Relaxed point defects in Sn2Ti2Ga2O9 (Pbam)

Each is one defect in a periodic cell, named by the atoms that it adds and removes. Nearby atoms may have rearranged, and its site needn't be the most stable one. Unless it was free, the lattice is the bulk crystal's, which may come from another functional.

Sn in place of one O atom (Ga8O35Sn9Ti8, charge -2), loosely relaxed in r2SCAN:
60
Lattice="8.0308 0 5.9165 -8.0308 0 5.9165 0 -8.2849 5.9165" pbc="T T T"
Ga 1.548 -1.696 2.925
O 3.161 -0.839 2.955
Sn -0.511 -0.456 3.161
Ti 0.073 -4.182 4.433
O 1.453 -2.835 4.402
O -3.173 -1.687 4.425
Ti 4.119 -0.024 4.431
O -1.023 -3.352 5.788
Sn -1.188 -1.1 5.933
O 2.887 -0.634 5.851
O 1.069 -4.846 6.02
Sn 2.822 -2.861 6.044
O -5.165 -0.637 5.951
Sn 6.772 -1.17 6.126
O -2.997 -1.7 7.33
O 2.926 -6.68 7.413
O -1.38 -5.416 7.364
Ti -0.04 -4.024 7.358
O -6.595 -2.837 7.383
O 1.129 -2.449 7.369
O 4.965 -1.636 7.395
Ti -3.955 -0.023 7.384
Ga -1.429 -6.506 8.845
O 0.984 -4.892 8.85
O 7.008 -3.472 8.849
O 2.84 -0.687 8.838
O -3.174 -7.346 8.875
Ga -5.168 -5.564 8.875
Ga 2.785 -5.507 8.855
O -6.985 -5.079 8.872
O -3.982 -4.185 8.91
O 4.025 -4.169 8.864
O -1.013 -3.159 8.861
Ga -2.858 -2.752 8.879
Ga 5.223 -2.775 8.868
Ga 1.081 -1.346 8.87
Ti -4.077 -8.281 10.322
O 2.933 -6.671 10.307
O -1.384 -5.419 10.339
O 1.15 -2.493 10.348
O -5.196 -6.641 10.417
O 6.956 -5.785 10.379
Ti -0.033 -4.025 10.364
O -2.918 -1.656 10.407
Sn 1.322 -7.074 11.679
Sn 5.277 -5.389 11.658
O 1.065 -4.884 11.696
Sn 2.864 -2.858 11.668
O -2.882 -7.641 11.79
O 5.166 -7.622 11.856
Sn -6.719 -7.057 11.905
Sn -2.719 -5.401 11.98
O -1.03 -3.409 11.954
O 2.872 -6.606 13.22
Ti 3.928 -8.242 13.319
O -1.028 -5.859 13.258
Ti 0.109 -4.224 13.284
O -2.886 -7.504 14.767
Ga -1.095 -6.906 14.793
O 0.032 -8.24 15.178

Sn in place of one O atom (Ga8O35Sn9Ti8, charge -1, atomic moments summing to 0.6 μB), loosely relaxed in r2SCAN:
60
Lattice="8.0308 0 5.9165 -8.0308 0 5.9165 0 -8.2849 5.9165" pbc="T T T"
Ga 1.505 -1.716 2.868
O 3.143 -0.868 2.975
Sn -0.245 -0.215 3.565
Ti 0.058 -4.162 4.42
O 1.453 -2.835 4.371
O -3.068 -1.638 4.407
Ti -4.059 -0.016 4.419
Ti 4.118 -0.009 4.418
O -1.025 -3.342 5.794
O -5.179 -0.643 5.93
O 2.913 -0.641 5.87
O 1.071 -4.834 5.987
Sn 2.779 -2.897 6.029
Sn 6.73 -1.23 6.013
Sn -1.223 -1.138 6.135
O -1.358 -5.454 7.322
O -6.637 -2.824 7.332
O -3.034 -1.726 7.328
O 2.915 -6.699 7.424
Ti -0.033 -4.045 7.351
O 1.112 -2.443 7.361
O 5.102 -1.582 7.437
Ti -4.003 -0.015 7.386
Ga -1.493 -6.536 8.788
O -7.001 -5.068 8.848
O 0.995 -4.895 8.835
O 7.033 -3.383 8.827
O -1.032 -3.193 8.834
O 2.884 -0.742 8.827
O -3.191 -7.338 8.872
Ga -5.179 -5.572 8.884
Ga 2.794 -5.505 8.853
O -3.999 -4.188 8.948
O 4.042 -4.174 8.851
Ga -2.872 -2.765 8.877
Ga 5.225 -2.778 8.879
Ga 1.09 -1.329 8.862
O 2.958 -6.664 10.318
O 6.931 -5.747 10.337
O -1.404 -5.444 10.297
Ti -0.057 -4.056 10.335
O 1.094 -2.492 10.335
O -5.204 -6.67 10.405
O -2.854 -1.642 10.403
Sn 5.262 -5.379 11.636
Sn 2.813 -2.868 11.631
Sn 1.367 -7.041 11.741
O 1.054 -4.891 11.69
O -2.91 -7.645 11.813
O 5.162 -7.614 11.844
Sn -6.747 -7.066 11.862
O -1.064 -3.441 11.914
Sn -2.741 -5.393 11.954
O 2.898 -6.614 13.228
Ti 3.953 -8.267 13.313
O -1.05 -5.852 13.256
Ti 0.073 -4.235 13.275
O -2.885 -7.527 14.757
Ga -1.091 -6.919 14.782
O 0.056 -8.22 15.27

Sn in place of one Ga atom (Ga7O36Sn9Ti8, charge +1), relaxed in r2SCAN:
60
Lattice="8.0308 0 5.9165 -8.0308 0 5.9165 0 -8.2849 5.9165" pbc="T T T"
Ga 1.162 -1.38 2.958
O 2.951 -0.775 2.959
O 0.004 0 2.957
Ti 0.013 -4.149 4.427
O 1.092 -2.511 4.446
O -2.888 -1.595 4.451
Ti 4.028 -0.066 4.453
Sn -2.653 -5.442 5.923
O 1.112 -4.779 5.92
O -1.13 -3.508 5.912
Sn 2.648 -2.862 5.924
Sn -1.32 -1.262 5.915
Sn 6.71 -1.263 5.929
O -5.135 -0.645 5.909
O 2.895 -0.646 5.924
O 2.892 -6.693 7.293
O -1.089 -5.775 7.394
Ti -0.038 -4.125 7.381
O -6.933 -2.515 7.389
O 1.079 -2.518 7.402
O -2.909 -1.624 7.413
O 5.137 -1.6 7.384
Ti -4.007 -0.068 7.381
O -2.956 -7.499 8.873
Ga -1.161 -6.913 8.876
Ga -5.173 -5.516 8.873
Sn 2.918 -5.541 8.872
O -6.963 -4.923 8.877
O 1.035 -4.923 8.875
O -4.029 -4.135 8.875
O 4.099 -4.048 8.899
O -1.071 -3.367 8.874
O 7.007 -3.348 8.874
Ga -2.852 -2.79 8.876
Ga 5.275 -2.672 8.877
Ga 1.154 -1.367 8.875
O 2.958 -0.785 8.877
O -0.03 -0.003 8.88
Ti -4.012 -8.275 10.342
O -5.105 -6.66 10.344
O 1.075 -2.516 10.35
O -2.908 -1.623 10.339
O -1.095 -5.772 10.355
O 6.944 -5.771 10.352
Ti -0.037 -4.123 10.369
O 2.893 -6.693 10.452
Sn -6.73 -7.017 11.742
O -2.887 -7.668 11.843
O 5.144 -7.669 11.824
Sn -2.65 -5.443 11.83
O 1.113 -4.78 11.828
O -1.128 -3.509 11.84
Sn 2.651 -2.863 11.825
Sn 1.301 -7.017 11.911
Ti 4.014 -8.277 13.324
O 2.922 -6.662 13.32
O -1.078 -5.774 13.314
Ti 0.015 -4.15 13.324
O -3.035 -7.411 14.79
Ga -1.198 -6.91 14.792

Sn in place of one Ga atom (Ga7O36Sn9Ti8, charge -1), loosely relaxed in r2SCAN:
60
Lattice="8.0308 0 5.9165 -8.0308 0 5.9165 0 -8.2849 5.9165" pbc="T T T"
Ga 1.141 -1.371 2.983
O 2.968 -0.917 3.019
Ti -0.053 -4.15 4.405
O -2.615 -1.34 4.418
O 1.036 -2.527 4.457
O -5.067 -0.769 5.728
O 1.111 -4.83 5.888
O -1.113 -3.519 5.917
Sn 2.669 -2.867 5.858
Sn 6.672 -1.309 5.939
O 2.887 -0.636 5.89
Sn -2.625 -5.481 5.974
Sn -1.288 -1.25 6.075
O -2.979 -1.734 7.344
O 2.582 -7.073 7.356
O -0.992 -5.85 7.365
Ti 0.048 -4.187 7.389
O 1.141 -2.552 7.403
O -7.111 -2.469 7.429
O 5.067 -1.653 7.407
Ti -4.146 -0.091 7.353
Sn 3.177 -5.293 8.634
O -2.957 -7.431 8.777
Ga -5.18 -5.5 8.849
O -1.064 -3.387 8.825
Ga -1.15 -6.92 8.888
O -6.971 -4.9 8.867
O 1.058 -4.919 8.887
O 6.879 -3.448 8.892
Ga -2.859 -2.777 8.872
Ga 1.197 -1.383 8.874
O 2.971 -0.744 8.868
O -0.023 -0.04 8.893
Ga 5.218 -2.599 9.002
O 0.013 -8.272 9.09
O -3.991 -4.167 9.082
O 3.839 -3.542 9.756
Ti 4.018 -8.28 10.313
Ti -3.944 -8.221 10.345
O -5.079 -6.63 10.335
O 2.998 -6.64 10.31
O -1.113 -5.756 10.345
O 6.892 -5.811 10.329
Ti 0 -4.123 10.308
O 1.1 -2.522 10.35
O -2.853 -1.609 10.332
Sn -6.775 -7.087 11.632
Sn 1.345 -6.97 11.738
Sn 2.842 -2.989 11.68
O 5.138 -7.678 11.816
Sn -2.66 -5.388 11.85
O 1.123 -4.762 11.81
O -1.146 -3.522 11.811
O -2.961 -7.603 11.899
Ti 3.98 -8.273 13.302
O 2.895 -6.641 13.282
O -1.072 -5.796 13.285
Ti 0.023 -4.106 13.284
O -3.004 -7.534 14.691
Ga -1.198 -6.944 14.737
